Relaxed structures: CuSiAsS

In CuSiAsS, every As atom was replaced by P, Sb or Bi. Each began in the structure of CuSiAsS, and the atoms and the lattice relaxed within its symmetry.

CuSiAsS (R3m), relaxed in LDA (GPAW):
{"group": "R3m", "cell": {"a": 3.734, "c": 18.206}, "sites": [["As", "3a", 0, 0, 0.1271], ["Cu", "3a", 0, 0, 0.9975], ["S", "3a", 0, 0, 0.6326], ["Si", "3a", 0, 0, 0.5168]]}

CuSiAsS (R3m), relaxed in LAK (VASP):
{"group": "R3m", "cell": {"a": 3.821, "c": 18.85}, "sites": [["As", "3a", 0, 0, 0.8709], ["Cu", "3a", 0, 0, 0.9994], ["S", "3a", 0, 0, 0.3721], ["Si", "3a", 0, 0, 0.4835]]}

CuSiAsS (R3m), relaxed in HSE06 (VASP):
{"group": "R3m", "cell": {"a": 3.78, "c": 18.629}, "sites": [["As", "3a", 0, 0, 0.871], ["Cu", "3a", 0, 0, 0.0008], ["S", "3a", 0, 0, 0.371], ["Si", "3a", 0, 0, 0.4832]]}

CuSiAsS (R3m), relaxed in vdW-DF2 (SIESTA):
{"group": "R3m", "cell": {"a": 3.94, "c": 19.286}, "sites": [["As", "3a", 0, 0, 0.871], ["Cu", "3a", 0, 0, 0.002], ["S", "3a", 0, 0, 0.3701], ["Si", "3a", 0, 0, 0.4828]]}

CuSiPS (R3m), relaxed in PBEsol (VASP):
{"group": "R3m", "cell": {"a": 3.664, "c": 18.018}, "sites": [["Cu", "3a", 0, 0, 0.9959], ["P", "3a", 0, 0, 0.8725], ["S", "3a", 0, 0, 0.3704], ["Si", "3a", 0, 0, 0.4871]]}

CuSiPS (R3m), relaxed in LDA (GPAW):
{"group": "R3m", "cell": {"a": 3.642, "c": 17.864}, "sites": [["Cu", "3a", 0, 0, 0.0037], ["P", "3a", 0, 0, 0.1273], ["S", "3a", 0, 0, 0.6303], ["Si", "3a", 0, 0, 0.5128]]}

CuSiPS (R3m), relaxed in HSE06 (VASP):
{"group": "R3m", "cell": {"a": 3.673, "c": 18.312}, "sites": [["Cu", "3a", 0, 0, 0.0057], ["P", "3a", 0, 0, 0.1289], ["S", "3a", 0, 0, 0.6265], ["Si", "3a", 0, 0, 0.513]]}

CuSiSbS (R3m), relaxed in PBEsol (VASP):
{"group": "R3m", "cell": {"a": 3.93, "c": 19.173}, "sites": [["Cu", "3a", 0, 0, 0.0089], ["S", "3a", 0, 0, 0.3659], ["Sb", "3a", 0, 0, 0.8738], ["Si", "3a", 0, 0, 0.4773]]}

CuSiSbS (R3m), relaxed in LDA (GPAW):
{"group": "R3m", "cell": {"a": 3.888, "c": 18.983}, "sites": [["Cu", "3a", 0, 0, 0.0083], ["S", "3a", 0, 0, 0.3657], ["Sb", "3a", 0, 0, 0.8741], ["Si", "3a", 0, 0, 0.4778]]}

CuSiSbS (R3m), relaxed in HSE06 (VASP):
{"group": "R3m", "cell": {"a": 3.977, "c": 19.403}, "sites": [["Cu", "3a", 0, 0, 0.9925], ["S", "3a", 0, 0, 0.6311], ["Sb", "3a", 0, 0, 0.1283], ["Si", "3a", 0, 0, 0.5223]]}

CuSiBiS (R3m), relaxed in PBEsol (VASP):
{"group": "R3m", "cell": {"a": 3.995, "c": 19.575}, "sites": [["Bi", "3a", 0, 0, 0.8732], ["Cu", "3a", 0, 0, 0.015], ["S", "3a", 0, 0, 0.3638], ["Si", "3a", 0, 0, 0.4738]]}

CuSiBiS (R3m), relaxed in LDA (GPAW):
{"group": "R3m", "cell": {"a": 3.956, "c": 19.377}, "sites": [["Bi", "3a", 0, 0, 0.126], ["Cu", "3a", 0, 0, 0.9864], ["S", "3a", 0, 0, 0.6362], ["Si", "3a", 0, 0, 0.5255]]}

CuSiBiS (R3m), relaxed in LAK (VASP):
{"group": "R3m", "cell": {"a": 4.11, "c": 20.27}, "sites": [["Bi", "3a", 0, 0, 0.1297], ["Cu", "3a", 0, 0, 0.9854], ["S", "3a", 0, 0, 0.6324], ["Si", "3a", 0, 0, 0.5266]]}

CuSiBiS (R3m), relaxed in HSE06 (VASP):
{"group": "R3m", "cell": {"a": 4.047, "c": 19.865}, "sites": [["Bi", "3a", 0, 0, 0.1294], ["Cu", "3a", 0, 0, 0.9852], ["S", "3a", 0, 0, 0.6334], ["Si", "3a", 0, 0, 0.5261]]}

CuSiBiS (R3m), relaxed in vdW-DF2 (SIESTA):
{"group": "R3m", "cell": {"a": 4.217, "c": 20.61}, "sites": [["Bi", "3a", 0, 0, 0.8711], ["Cu", "3a", 0, 0, 0.0146], ["S", "3a", 0, 0, 0.3662], ["Si", "3a", 0, 0, 0.474]]}

CuSiPS (R3m), held on the lattice of CuSiAsS, relaxed in r2SCAN (VASP):
{"group": "R3m", "cell": {"a": 3.773, "c": 18.496}, "sites": [["Cu", "3a", 0, 0, 0.9943], ["P", "3a", 0, 0, 0.8715], ["S", "3a", 0, 0, 0.3729], ["Si", "3a", 0, 0, 0.4873]]}

CuSiPS (R3m), held on the lattice of CuSiAsS, relaxed in PBEsol (VASP):
{"group": "R3m", "cell": {"a": 3.764, "c": 18.361}, "sites": [["Cu", "3a", 0, 0, 0.0041], ["P", "3a", 0, 0, 0.1279], ["S", "3a", 0, 0, 0.629], ["Si", "3a", 0, 0, 0.513]]}

CuSiPS (R3m), held on the lattice of CuSiAsS, relaxed in LDA (GPAW):
{"group": "R3m", "cell": {"a": 3.734, "c": 18.206}, "sites": [["Cu", "3a", 0, 0, 0.9962], ["P", "3a", 0, 0, 0.8724], ["S", "3a", 0, 0, 0.3703], ["Si", "3a", 0, 0, 0.487]]}

CuSiPS (R3m), held on the lattice of CuSiAsS, relaxed in HSE06 (VASP):
{"group": "R3m", "cell": {"a": 3.781, "c": 18.633}, "sites": [["Cu", "3a", 0, 0, 0.9946], ["P", "3a", 0, 0, 0.8704], ["S", "3a", 0, 0, 0.3742], ["Si", "3a", 0, 0, 0.4868]]}
